Relaxed structures from a DFT study of Hf on C's site in SiC (P63mc)

They can include metastable forms and reference structures, such as a clean host or a free molecule. Learned potentials proposed many of the starting structures, and made any amorphous part.

A periodic cell (C91HfSi92, charge -2), relaxed in r2SCAN:
184
Lattice="1.5389 7.9964 10.0772 10.7724 7.9964 0 -9.2335 10.6619 0" pbc="T T T"
Si 0.013 0.074 0.008
Si -1.472 2.639 0.008
Si -3.084 5.318 -0.001
Si 6.149 5.341 0.018
Si -1.552 7.979 0.019
Si 1.541 7.982 0.018
Si 4.616 8.004 0.007
Si 7.702 8.001 -0.001
Si -3.078 10.66 0
Si -0.006 10.65 0.002
Si 3.075 10.661 0.002
Si -4.625 13.331 0.008
Si -1.544 13.325 0.001
Si 1.539 13.324 0.003
Si 0.157 1.867 1.741
C 1.729 2.777 1.767
C 6.09 10.688 1.846
C -0.011 5.328 1.888
C 3.092 5.354 1.883
C -4.63 8 1.883
C -1.548 7.99 1.903
C 1.545 7.99 1.899
C 4.632 8.003 1.894
C 7.725 8.011 1.909
C -6.17 10.656 1.881
C -3.086 10.651 1.888
C -0.009 10.653 1.891
C 3.063 10.655 1.888
C 9.14 10.741 1.903
C -4.594 13.322 1.892
C -1.54 13.307 1.89
C 1.54 13.31 1.89
C 4.607 13.32 1.875
C 7.674 13.354 1.888
C -0.014 15.916 1.853
C -3.074 16.001 1.902
C 3.086 15.963 1.879
C 1.556 18.535 1.903
Si 1.554 4.46 2.512
Si -3.098 7.119 2.523
Si -0.001 7.103 2.524
Si 3.093 7.111 2.523
Si 6.176 7.115 2.538
Si -4.631 9.775 2.517
Si -1.548 9.767 2.522
Si 1.529 9.768 2.52
Si 4.597 9.774 2.516
Si 7.595 9.854 2.487
Si -6.138 12.441 2.512
Si -3.077 12.427 2.518
Si -0.002 12.428 2.519
Si 3.075 12.43 2.516
Si 6.146 12.451 2.514
Si -4.619 15.104 2.52
Si -1.55 15.076 2.519
Si 1.547 15.084 2.514
Si 4.614 15.09 2.511
Si 0.02 17.634 2.492
Si -1.57 4.469 2.556
Si 3.082 17.727 2.55
Hf 0.576 19.874 3.684
C 1.507 4.424 4.394
C 0 7.122 4.415
C 3.084 7.098 4.412
C -4.618 9.777 4.412
C -1.544 9.773 4.413
C 1.536 9.772 4.411
C 4.615 9.772 4.408
C 7.653 9.808 4.393
C -6.196 12.425 4.393
C -3.094 12.433 4.412
C -0.007 12.431 4.411
C 3.076 12.428 4.408
C 6.147 12.441 4.412
C -4.625 15.098 4.411
C -1.537 15.089 4.415
C 1.545 15.08 4.409
C 4.628 15.072 4.408
C 7.666 15.137 4.416
C 0.014 17.701 4.398
C 3.145 17.67 4.447
C -3.051 17.771 4.424
C 9.184 12.55 4.452
Si 2.827 21.182 4.878
Si -0.001 5.344 5.037
Si -1.549 7.997 5.032
Si 1.545 7.994 5.032
Si 4.632 7.988 5.028
Si -3.084 10.66 5.036
Si -0.006 10.657 5.034
Si 3.078 10.655 5.03
Si 6.16 10.669 5.036
Si -4.662 13.314 5.02
Si -1.553 13.316 5.036
Si 1.535 13.314 5.029
Si 4.615 13.316 5.033
Si -6.186 15.962 5.024
Si -3.077 15.986 5.034
Si 0.013 15.974 5.042
Si 6.138 16.005 5.038
Si 4.618 18.657 5.033
Si 7.656 13.375 5.055
Si 3.097 15.936 5.053
Si -1.498 18.675 5.07
Si 9.158 10.84 5.243
Si 1.654 18.497 5.251
C 1.54 7.995 6.916
C -3.084 10.658 6.924
C -0.004 10.656 6.916
C 3.079 10.661 6.912
C 6.153 10.661 6.926
C -4.638 13.321 6.911
C -1.55 13.316 6.922
C 1.533 13.326 6.91
C 4.613 13.328 6.917
C 7.67 13.344 6.946
C 10.768 13.33 6.932
C -6.169 15.981 6.912
C -3.078 15.985 6.922
C -0.001 15.971 6.939
C 3.077 15.963 6.945
C 6.142 16.001 6.93
C 9.224 15.989 6.915
C -4.604 18.647 6.905
C -1.526 18.657 6.942
C 4.609 18.656 6.929
C 3.016 21.287 6.877
C 1.564 18.579 7.076
C -0.051 21.38 7.071
Si -0.007 8.877 7.547
Si 3.093 8.874 7.531
Si 1.535 11.556 7.535
Si 4.625 11.555 7.538
Si -3.094 14.206 7.546
Si -4.623 16.869 7.544
Si 6.144 19.545 7.546
Si 0.012 19.552 7.546
Si 4.567 22.187 7.512
Si -1.543 11.543 7.561
Si 7.653 11.581 7.619
Si -0.01 14.199 7.56
Si 3.075 14.197 7.564
Si 6.141 14.228 7.566
Si 9.226 14.217 7.561
Si 1.541 16.823 7.622
Si -7.697 16.881 7.56
Si -1.537 16.873 7.561
Si 4.604 16.882 7.563
Si 7.69 16.879 7.556
Si -3.075 19.544 7.556
Si 3.077 19.545 7.583
Si 1.539 22.213 7.577
C 3.122 8.879 9.396
C -1.529 11.543 9.445
C 1.552 11.588 9.4
C 4.649 11.574 9.401
C -3.085 14.209 9.443
C -4.62 16.873 9.44
C 10.748 16.868 9.422
C 6.145 19.548 9.435
C 4.602 22.206 9.427
C 3.078 24.894 9.445
C -0.009 14.208 9.454
C 3.077 14.21 9.459
C 6.152 14.23 9.459
C 9.228 14.216 9.459
C 1.532 16.846 9.501
C -1.542 16.875 9.457
C 4.61 16.881 9.46
C 7.692 16.883 9.453
C -3.075 19.546 9.454
C -0.003 19.542 9.459
C 3.078 19.544 9.473
C -1.558 22.226 9.496
C 1.543 22.206 9.462
Si 3.101 10.675 9.991
Si 7.69 18.669 10.046
Si 1.533 13.324 10.073
Si 4.621 13.326 10.074
Si -3.087 15.985 10.071
Si -4.618 18.652 10.063
Si 6.142 21.324 10.06
Si 1.546 23.984 10.054
Si 4.605 23.989 10.064

A periodic cell (C91HfSi92, charge -1, atomic moments summing to 0.5 μB), relaxed in r2SCAN:
184
Lattice="1.5389 7.9964 10.0772 10.7724 7.9964 0 -9.2335 10.6619 0" pbc="T T T"
Si 6.153 5.343 0.017
Si -1.548 7.983 0.018
Si 1.545 7.986 0.018
Si 4.619 8.007 0.005
Si -3.076 10.662 0.006
Si -0.001 10.653 0.007
Si 3.079 10.664 0.004
Si -4.619 13.334 0.007
Si -1.54 13.33 0.006
Si 1.543 13.328 0.004
Si 0.162 1.872 1.725
C 1.728 2.777 1.767
C -0.004 5.33 1.886
C 3.096 5.356 1.883
C -4.625 8.001 1.884
C -1.545 7.993 1.901
C 1.547 7.993 1.899
C 4.632 8.008 1.894
C 7.719 8.011 1.909
C -6.164 10.662 1.881
C -3.082 10.656 1.892
C -0.005 10.657 1.893
C 3.068 10.659 1.89
C 6.103 10.694 1.855
C 9.173 10.715 1.902
C -4.592 13.327 1.89
C -1.535 13.315 1.893
C 1.542 13.316 1.89
C 4.608 13.329 1.877
C 7.684 13.345 1.889
C -0.003 15.929 1.862
C -3.07 16.004 1.902
C 3.083 15.978 1.881
C 1.549 18.58 1.901
Si -1.554 4.47 2.55
Si 1.559 4.465 2.511
Si -3.092 7.119 2.524
Si 0.001 7.107 2.523
Si 3.092 7.114 2.523
Si 6.166 7.114 2.536
Si -4.625 9.777 2.519
Si -1.544 9.77 2.523
Si 1.533 9.771 2.522
Si 4.6 9.779 2.52
Si 7.596 9.837 2.48
Si -6.131 12.445 2.512
Si -3.074 12.433 2.521
Si 0.001 12.432 2.522
Si 3.078 12.435 2.517
Si 6.147 12.46 2.515
Si -4.616 15.106 2.52
Si -1.546 15.082 2.524
Si 1.553 15.087 2.516
Si 4.616 15.098 2.513
Si 0.002 17.648 2.484
Si 3.089 17.744 2.545
Hf 0.565 19.868 3.704
C 1.508 4.425 4.393
C 0.001 7.125 4.414
C 3.079 7.1 4.413
C -4.614 9.78 4.413
C -1.541 9.778 4.414
C 1.539 9.776 4.412
C 4.618 9.775 4.411
C 7.663 9.793 4.407
C -6.194 12.427 4.393
C -3.092 12.438 4.414
C -0.005 12.435 4.413
C 3.077 12.435 4.409
C 6.152 12.442 4.411
C 9.187 12.558 4.446
C -4.627 15.099 4.411
C -1.537 15.096 4.418
C 1.544 15.09 4.41
C 4.632 15.075 4.409
C 7.671 15.14 4.416
C 0.001 17.723 4.411
C 3.152 17.672 4.442
C -3.07 17.766 4.422
Si 2.84 21.191 4.883
Si 0.005 5.351 5.038
Si -1.547 8.003 5.033
Si 1.543 7.999 5.033
Si 4.619 7.991 5.031
Si -3.08 10.665 5.037
Si -0.002 10.661 5.035
Si 3.078 10.662 5.032
Si 6.159 10.672 5.041
Si -4.66 13.316 5.024
Si -1.55 13.319 5.038
Si 1.535 13.32 5.031
Si 4.617 13.318 5.034
Si -6.185 15.965 5.026
Si -3.083 15.982 5.038
Si 0.012 15.977 5.049
Si 6.143 16.009 5.039
Si 4.626 18.661 5.035
Si 7.657 13.381 5.054
Si 3.102 15.936 5.053
Si -1.542 18.652 5.076
Si 9.147 10.873 5.247
Si 1.676 18.477 5.253
C 1.541 7.998 6.917
C -3.082 10.662 6.926
C -0.003 10.66 6.917
C 3.082 10.665 6.913
C 6.156 10.661 6.927
C -4.636 13.323 6.913
C -1.548 13.321 6.924
C 1.535 13.332 6.911
C 4.616 13.333 6.917
C 7.676 13.344 6.945
C 10.769 13.331 6.932
C -6.169 15.983 6.913
C -3.079 15.988 6.924
C -0.001 15.978 6.941
C 3.079 15.972 6.944
C 6.147 16.003 6.93
C 9.226 15.993 6.916
C -4.606 18.649 6.908
C -1.529 18.658 6.944
C 4.611 18.659 6.93
C 3.019 21.291 6.877
C 1.558 18.59 7.072
C -0.047 21.373 7.067
Si -0.005 8.881 7.545
Si 3.092 8.878 7.532
Si 1.537 11.559 7.533
Si 4.628 11.559 7.536
Si -4.625 16.871 7.546
Si 6.147 19.548 7.549
Si 4.572 22.19 7.515
Si -1.541 11.548 7.56
Si 7.656 11.581 7.619
Si -3.092 14.208 7.55
Si -0.009 14.203 7.56
Si 3.077 14.203 7.564
Si 6.146 14.231 7.567
Si 9.23 14.221 7.562
Si 1.541 16.828 7.623
Si -7.695 16.883 7.559
Si -1.539 16.872 7.566
Si 4.61 16.884 7.564
Si 7.692 16.884 7.556
Si -3.079 19.547 7.562
Si 0.008 19.551 7.568
Si 3.081 19.551 7.584
Si 1.544 22.216 7.579
C 3.124 8.883 9.398
C -1.524 11.547 9.446
C 1.557 11.59 9.4
C 4.657 11.579 9.399
C -3.081 14.212 9.446
C -4.617 16.876 9.442
C 10.752 16.871 9.421
C 6.15 19.551 9.441
C 4.605 22.21 9.43
C 3.081 24.897 9.446
C -0.005 14.212 9.454
C 3.082 14.214 9.458
C 6.158 14.233 9.459
C 9.233 14.219 9.462
C -1.54 16.879 9.459
C 1.537 16.852 9.499
C 4.613 16.884 9.46
C 7.695 16.887 9.456
C -3.071 19.549 9.456
C 0 19.544 9.466
C 3.081 19.547 9.473
C -1.551 22.229 9.495
C 1.546 22.211 9.464
Si 3.112 10.683 9.985
Si 7.697 18.674 10.048
Si 1.554 8.069 10.073
Si 0.066 10.64 10.073
Si -1.54 13.318 10.074
Si 1.538 13.329 10.07
Si 4.626 13.331 10.073
Si -3.084 15.988 10.073
Si 9.242 16.001 10.07
Si -4.614 18.655 10.063
Si 6.146 21.327 10.061
Si 1.551 23.989 10.056
Si 4.608 23.993 10.063

A periodic cell (C91HfSi92, charge +1, atomic moments summing to 0.5 μB), relaxed in r2SCAN:
184
Lattice="1.5389 7.9964 10.0772 10.7724 7.9964 0 -9.2335 10.6619 0" pbc="T T T"
Si 6.155 5.344 0.015
Si -1.546 7.982 0.02
Si 1.544 7.986 0.018
Si 4.619 8.005 0.004
Si -3.078 10.657 0.007
Si -0.002 10.651 0.011
Si 3.076 10.659 0.005
Si -4.608 13.333 0.003
Si -1.538 13.325 0.008
Si 1.542 13.321 0.009
C 1.737 2.781 1.718
C 0.004 5.336 1.883
C 3.104 5.357 1.88
C -4.623 7.996 1.885
C -1.544 7.99 1.902
C 1.548 7.994 1.899
C 4.632 8.008 1.895
C 7.718 8.009 1.91
C -6.152 10.662 1.878
C -3.077 10.657 1.892
C -0.002 10.656 1.896
C 3.073 10.659 1.891
C 6.112 10.697 1.855
C 9.244 10.688 1.868
C -4.586 13.332 1.887
C -1.532 13.317 1.894
C 1.543 13.315 1.893
C 4.606 13.331 1.877
C 7.69 13.333 1.89
C 0.008 15.937 1.862
C -3.064 16.004 1.901
C 3.076 15.988 1.882
C 1.565 18.655 1.866
Si 0.251 1.924 2.094
Si -1.537 4.473 2.535
Si 1.566 4.488 2.498
Si -3.087 7.116 2.527
Si 0.003 7.114 2.524
Si 3.091 7.118 2.525
Si 6.157 7.11 2.539
Si -4.614 9.771 2.518
Si -1.54 9.77 2.525
Si 1.535 9.771 2.524
Si 4.6 9.777 2.524
Si 7.601 9.831 2.451
Si -6.106 12.437 2.499
Si -3.067 12.432 2.523
Si 0.003 12.43 2.526
Si 3.079 12.433 2.521
Si 6.143 12.465 2.517
Si -4.608 15.109 2.52
Si -1.544 15.083 2.527
Si 1.556 15.079 2.523
Si 4.615 15.101 2.516
Si 0.002 17.657 2.455
Si 3.103 17.757 2.531
Hf 0.435 19.793 3.751
C 1.495 4.406 4.382
C -0.001 7.122 4.415
C 3.068 7.091 4.415
C -4.615 9.778 4.411
C -1.542 9.776 4.417
C 1.537 9.773 4.415
C 4.611 9.768 4.415
C 7.645 9.795 4.413
C -6.215 12.421 4.382
C -3.101 12.435 4.414
C -0.01 12.433 4.418
C 3.074 12.432 4.414
C 6.148 12.442 4.411
C 9.186 12.548 4.432
C -4.632 15.093 4.409
C -1.544 15.093 4.419
C 1.542 15.084 4.416
C 4.63 15.077 4.409
C 7.673 15.137 4.419
C -0.003 17.707 4.421
C 3.144 17.675 4.43
C -3.09 17.757 4.425
Si 2.87 21.205 4.913
Si -0.002 5.352 5.035
Si -1.546 8.004 5.039
Si 1.537 7.998 5.035
Si 4.602 7.987 5.041
Si -3.082 10.661 5.037
Si -0.005 10.658 5.037
Si 3.071 10.659 5.035
Si 6.136 10.677 5.046
Si -4.664 13.315 5.025
Si -1.556 13.316 5.04
Si 1.532 13.311 5.04
Si 4.612 13.319 5.034
Si -6.186 15.958 5.025
Si -3.091 15.972 5.043
Si 6.143 16.006 5.041
Si 4.627 18.652 5.035
Si 7.653 13.381 5.052
Si 3.1 15.931 5.053
Si 0.004 15.953 5.058
Si -1.582 18.628 5.102
Si 9.143 10.888 5.251
Si 1.69 18.464 5.259
C 1.536 7.995 6.922
C -3.085 10.659 6.926
C -0.006 10.659 6.924
C 3.08 10.663 6.921
C 6.155 10.659 6.927
C -4.642 13.318 6.912
C -1.553 13.32 6.925
C 1.532 13.324 6.926
C 4.616 13.334 6.916
C 7.677 13.34 6.941
C 10.765 13.326 6.928
C -6.174 15.977 6.911
C -3.084 15.984 6.927
C -0.004 15.974 6.944
C 3.076 15.972 6.942
C 6.147 16.001 6.929
C 9.228 15.993 6.928
C -4.617 18.648 6.923
C 4.607 18.655 6.926
C 3.012 21.284 6.875
C -1.538 18.652 6.955
C 1.553 18.591 7.068
C -0.046 21.366 7.06
Si -0.003 8.883 7.547
Si 3.08 8.88 7.538
Si -1.548 11.548 7.548
Si 1.533 11.55 7.539
Si 4.628 11.563 7.526
Si -7.699 16.877 7.546
Si -4.629 16.865 7.549
Si 6.144 19.543 7.548
Si 4.573 22.187 7.517
Si 7.653 11.58 7.618
Si -3.098 14.205 7.551
Si -0.013 14.199 7.564
Si 3.077 14.202 7.563
Si 6.146 14.23 7.563
Si 9.227 14.22 7.56
Si 1.538 16.823 7.626
Si -1.544 16.862 7.574
Si 4.61 16.879 7.565
Si 7.69 16.882 7.556
Si -3.087 19.547 7.568
Si 0 19.544 7.575
Si 3.081 19.542 7.589
Si 1.539 22.214 7.581
C 3.091 8.892 9.428
C -1.542 11.554 9.443
C 1.551 11.557 9.429
C 4.669 11.583 9.392
C -3.087 14.211 9.447
C -4.623 16.876 9.443
C 10.777 16.885 9.447
C 6.144 19.548 9.44
C 4.602 22.204 9.428
C 3.079 24.875 9.44
C -0.005 14.207 9.457
C 3.082 14.21 9.457
C 6.162 14.232 9.456
C 9.238 14.219 9.461
C -1.541 16.874 9.463
C 1.536 16.852 9.499
C 4.614 16.881 9.46
C 7.699 16.886 9.457
C -3.076 19.549 9.458
C -0.002 19.542 9.467
C 3.079 19.544 9.473
C -1.544 22.228 9.491
C 1.546 22.204 9.463
Si 1.55 7.995 10.041
Si 0.003 10.672 10.042
Si 3.146 10.702 9.953
Si 7.682 18.671 10.045
Si -1.547 13.329 10.075
Si 1.539 13.329 10.072
Si 4.631 13.34 10.068
Si -3.085 15.988 10.074
Si 9.242 15.999 10.067
Si -4.614 18.652 10.066
Si 6.143 21.323 10.062
Si 1.544 23.975 10.054
Si 4.614 23.98 10.063

A periodic cell (C91HfSi92, charge +3, atomic moments summing to 0.6 μB), relaxed in r2SCAN:
184
Lattice="1.5389 7.9964 10.0772 10.7724 7.9964 0 -9.2335 10.6619 0" pbc="T T T"
Si 6.154 5.342 0.009
Si -1.546 7.984 0.019
Si 1.545 7.987 0.014
Si -3.082 10.653 0.013
Si -0.001 10.651 0.016
Si 3.074 10.659 0.004
Si -4.605 13.333 0.001
Si -1.537 13.323 0.011
Si 1.544 13.32 0.009
C 1.747 2.786 1.724
C 0.006 5.333 1.882
C 3.108 5.361 1.877
C -4.622 7.994 1.885
C -1.542 7.99 1.9
C 1.547 7.994 1.896
C 4.63 8.01 1.891
C 7.713 8.008 1.91
C -6.154 10.664 1.879
C -3.078 10.656 1.894
C -0.002 10.657 1.896
C 3.069 10.66 1.89
C 6.101 10.702 1.857
C 9.257 10.667 1.871
C -4.579 13.334 1.885
C -1.529 13.316 1.893
C 1.543 13.315 1.893
C 4.604 13.335 1.878
C 7.694 13.327 1.888
C 0.006 15.924 1.863
C -3.062 16.004 1.897
C 3.071 15.995 1.882
C 1.551 18.68 1.871
Si 0.282 1.948 2.145
Si 7.589 9.836 2.389
Si -0.004 17.644 2.393
Si -1.534 4.473 2.52
Si 1.575 4.501 2.49
Si -3.083 7.115 2.521
Si 0.003 7.116 2.521
Si 3.089 7.121 2.521
Si 6.144 7.105 2.533
Si -4.612 9.767 2.518
Si -1.54 9.768 2.525
Si 1.532 9.771 2.524
Si 4.589 9.776 2.522
Si -6.091 12.438 2.493
Si -3.063 12.43 2.522
Si 0.004 12.428 2.528
Si 3.078 12.433 2.521
Si 6.14 12.473 2.514
Si -4.606 15.11 2.516
Si -1.552 15.075 2.527
Si 1.56 15.074 2.523
Si 4.615 15.105 2.513
Si 3.102 17.762 2.52
Hf 0.356 19.743 3.696
C 1.506 4.419 4.381
C -0.002 7.116 4.413
C 3.065 7.095 4.412
C -4.615 9.775 4.41
C -1.542 9.775 4.416
C 1.536 9.772 4.414
C 4.608 9.767 4.413
C 7.665 9.792 4.439
C -6.196 12.421 4.382
C -3.096 12.434 4.413
C -0.009 12.434 4.419
C 3.074 12.435 4.413
C 6.148 12.442 4.407
C 9.209 12.516 4.421
C -4.631 15.093 4.406
C -1.548 15.095 4.417
C 1.539 15.089 4.415
C 4.626 15.09 4.406
C 7.682 15.126 4.414
C 0 17.725 4.446
C 3.128 17.71 4.421
C -3.102 17.753 4.421
Si 0.007 5.357 5.042
Si -1.543 8.004 5.038
Si 1.534 8.001 5.035
Si 4.59 7.989 5.045
Si -3.078 10.659 5.039
Si -0.004 10.658 5.036
Si 3.065 10.662 5.036
Si -4.641 13.321 5.032
Si -1.552 13.312 5.042
Si 1.532 13.309 5.041
Si 4.606 13.325 5.034
Si -6.169 15.973 5.031
Si -3.095 15.966 5.047
Si 6.148 16.003 5.042
Si 4.637 18.653 5.043
Si 2.993 21.275 4.963
Si 6.109 10.685 5.053
Si 7.65 13.377 5.051
Si -0.003 15.929 5.067
Si 3.095 15.931 5.054
Si -1.627 18.603 5.123
Si 9.069 10.903 5.258
Si 1.664 18.393 5.267
C 1.535 7.995 6.922
C -3.084 10.659 6.927
C -0.006 10.66 6.924
C 3.08 10.664 6.922
C 6.157 10.655 6.926
C -4.638 13.318 6.915
C -1.552 13.322 6.926
C 1.534 13.328 6.927
C 4.618 13.336 6.914
C 7.685 13.333 6.935
C 10.766 13.323 6.928
C -6.174 15.98 6.914
C -3.086 15.984 6.928
C -0.007 15.979 6.944
C 3.074 15.981 6.938
C 6.151 15.998 6.927
C 9.228 15.992 6.926
C -4.62 18.649 6.925
C 4.607 18.655 6.926
C 3.026 21.29 6.881
C -1.548 18.647 6.963
C 1.541 18.611 7.048
C -0.034 21.344 7.039
Si -0.005 8.885 7.54
Si 3.076 8.882 7.537
Si -1.547 11.549 7.548
Si 1.534 11.552 7.536
Si 4.625 11.565 7.526
Si -7.698 16.882 7.547
Si 4.592 22.197 7.529
Si 7.651 11.578 7.617
Si -3.095 14.205 7.555
Si -0.012 14.196 7.565
Si 3.079 14.204 7.561
Si 6.149 14.229 7.561
Si 9.229 14.222 7.558
Si 1.536 16.821 7.627
Si -4.629 16.867 7.553
Si -1.551 16.855 7.583
Si 4.615 16.878 7.565
Si 7.69 16.883 7.554
Si -3.098 19.545 7.576
Si -0.015 19.534 7.602
Si 3.089 19.542 7.59
Si 6.148 19.543 7.55
Si 1.545 22.218 7.58
C 3.089 8.894 9.431
C -1.54 11.555 9.447
C 1.552 11.557 9.431
C 4.67 11.582 9.393
C -3.087 14.211 9.448
C -4.622 16.877 9.446
C 10.776 16.886 9.443
C 6.142 19.549 9.441
C 4.602 22.206 9.432
C 3.078 24.878 9.445
C -0.003 14.21 9.456
C 3.084 14.212 9.453
C 6.166 14.231 9.452
C 9.239 14.218 9.46
C -1.541 16.874 9.466
C 1.537 16.859 9.493
C 4.614 16.882 9.457
C 7.698 16.887 9.457
C -3.077 19.55 9.461
C -0.005 19.54 9.474
C 3.076 19.545 9.468
C -1.537 22.224 9.484
C 1.546 22.2 9.458
Si 3.147 10.703 9.948
Si 1.545 8 10.024
Si 0.005 10.67 10.024
Si 9.239 15.999 10.049
Si 7.679 18.674 10.035
Si 1.544 23.971 10.044
Si -1.545 13.332 10.071
Si 1.542 13.333 10.067
Si 4.634 13.342 10.063
Si -3.085 15.987 10.075
Si 6.156 16.001 10.076
Si -4.614 18.652 10.065
Si 6.145 21.325 10.064
Si 4.615 23.981 10.063

A periodic cell (C91HfSi92), relaxed in r2SCAN:
184
Lattice="1.5389 7.9964 10.0772 10.7724 7.9964 0 -9.2335 10.6619 0" pbc="T T T"
Si -1.538 2.66 0.032
Si 1.532 2.662 0.033
Si -3.082 5.327 0
Si -0.001 5.325 0.006
Si 3.08 5.33 0.003
Si 6.153 5.335 0.001
Si -4.616 7.996 0.001
Si -1.54 7.987 0.003
Si 1.538 7.988 0.004
Si 4.616 7.998 0
Si 7.693 7.996 -0.001
Si -6.156 10.665 0.001
Si -3.082 10.658 0
Si -4.618 13.333 -0.001
Si 1.539 18.662 0.03
C 1.543 2.668 1.918
C 0 5.336 1.891
C 3.088 5.341 1.885
C -4.621 7.998 1.887
C -1.541 7.995 1.891
C 1.54 7.996 1.891
C 4.618 8.002 1.887
C 7.69 7.991 1.886
C -6.153 10.66 1.886
C -3.077 10.658 1.885
C -0.003 10.658 1.88
C 3.069 10.662 1.882
C 6.142 10.663 1.878
C 9.227 10.663 1.918
C -4.603 13.329 1.882
C -1.534 13.32 1.874
C 1.541 13.321 1.877
C 4.616 13.32 1.882
C 7.685 13.335 1.883
C -3.074 15.994 1.889
C -0.002 15.975 1.877
C 3.081 15.978 1.88
C 1.538 18.649 1.915
Si -1.549 4.453 2.505
Si 1.548 4.455 2.505
Si -3.085 7.115 2.519
Si -0.001 7.111 2.523
Si 3.083 7.117 2.52
Si 6.152 7.107 2.521
Si -4.617 9.773 2.519
Si -1.539 9.771 2.518
Si 1.533 9.773 2.518
Si 4.606 9.778 2.517
Si 7.678 9.773 2.503
Si -6.141 12.441 2.503
Si -3.067 12.435 2.513
Si 0.003 12.434 2.511
Si 3.078 12.435 2.516
Si 6.153 12.436 2.514
Si -4.612 15.106 2.515
Si -1.541 15.09 2.514
Si 1.54 15.095 2.511
Si 4.62 15.092 2.515
Si -0.006 17.751 2.502
Si 3.083 17.754 2.502
Si 1.538 20.433 2.706
C 1.586 4.59 4.388
C -0.001 7.127 4.417
C 3.095 7.155 4.414
C 7.547 9.739 4.387
C -4.613 9.774 4.413
C -1.538 9.775 4.412
C 1.522 9.778 4.412
C 4.568 9.785 4.412
C -6.009 12.411 4.387
C -3.033 12.42 4.407
C 0.013 12.429 4.409
C 3.076 12.432 4.413
C 6.152 12.436 4.412
C 9.187 12.586 4.388
C -4.608 15.109 4.413
C -1.562 15.054 4.409
C 1.539 15.082 4.411
C 4.64 15.06 4.41
C 7.675 15.149 4.412
C -0.104 17.648 4.386
C 3.176 17.654 4.387
C -3.091 17.765 4.416
Si 0 5.359 5.039
Si -1.542 8.008 5.04
Si 1.539 8.01 5.042
Si 4.617 8.02 5.043
Si -3.072 10.654 5.037
Si -0.006 10.66 5.042
Si 3.048 10.662 5.045
Si 6.077 10.664 5.046
Si 8.784 10.924 5.047
Si -4.533 13.326 5.041
Si -1.523 13.299 5.04
Si 1.543 13.31 5.042
Si 4.618 13.306 5.043
Si 7.652 13.398 5.044
Si -7.253 13.587 5.04
Si -0.037 15.913 5.043
Si 3.114 15.917 5.044
Si -3.073 15.987 5.038
Si 6.145 16.004 5.039
Si -6.113 16.065 5.044
Si 1.535 18.133 5.048
Si -1.558 18.644 5.038
Si 4.632 18.65 5.037
Hf 1.537 20.429 5.48
C 1.538 8.004 6.931
C -3.075 10.655 6.925
C -0.004 10.659 6.932
C 3.065 10.661 6.935
C 6.129 10.662 6.934
C -4.587 13.325 6.928
C -1.532 13.314 6.93
C 1.54 13.316 6.934
C 4.615 13.317 6.932
C 10.773 13.347 6.924
C 7.681 13.352 6.932
C -6.141 16.016 6.932
C -3.077 15.989 6.927
C -0.012 15.962 6.933
C 3.089 15.964 6.933
C 6.151 15.995 6.927
C 9.233 15.999 6.929
C -1.553 18.647 6.924
C 1.538 18.596 6.948
C -4.618 18.666 6.932
C 4.628 18.65 6.922
C -0.048 21.352 6.948
C 3.127 21.351 6.945
Si 0 8.887 7.57
Si 3.074 8.889 7.571
Si -1.54 11.543 7.566
Si 1.532 11.543 7.573
Si 4.6 11.546 7.574
Si 7.663 11.571 7.553
Si -3.062 14.213 7.563
Si -0.001 14.196 7.569
Si 3.08 14.197 7.569
Si 6.145 14.223 7.565
Si 9.225 14.229 7.56
Si 1.538 16.839 7.555
Si -7.685 16.896 7.564
Si -4.607 16.892 7.565
Si -1.54 16.865 7.56
Si 4.616 16.869 7.561
Si 7.692 16.88 7.559
Si -0.04 19.522 7.572
Si 3.116 19.523 7.571
Si 6.169 19.547 7.556
Si -3.089 19.552 7.563
Si 4.651 22.229 7.55
Si 1.54 22.258 7.569
C 0.001 19.545 9.448
C 3.073 19.546 9.447
C 6.151 19.546 9.447
C -1.549 22.222 9.45
C 1.541 22.207 9.444
C 4.631 22.217 9.446
C 3.075 8.886 9.466
C -1.54 11.546 9.458
C 1.535 11.545 9.469
C 4.61 11.55 9.463
C -3.074 14.217 9.453
C -0.001 14.207 9.46
C 3.077 14.208 9.46
C 6.152 14.22 9.455
C 9.234 14.215 9.452
C -4.611 16.885 9.456
C -1.537 16.879 9.453
C 1.538 16.862 9.454
C 4.612 16.881 9.453
C 7.692 16.881 9.452
C 10.773 16.88 9.466
C -3.075 19.549 9.454
C 3.08 24.879 9.455
Si 1.537 18.644 10.069
Si 4.617 18.655 10.075
Si 7.69 18.659 10.073
Si -0.007 21.327 10.065
Si 3.088 21.327 10.066
Si 6.159 21.323 10.074
Si 1.541 23.989 10.073
Si 4.621 23.988 10.074
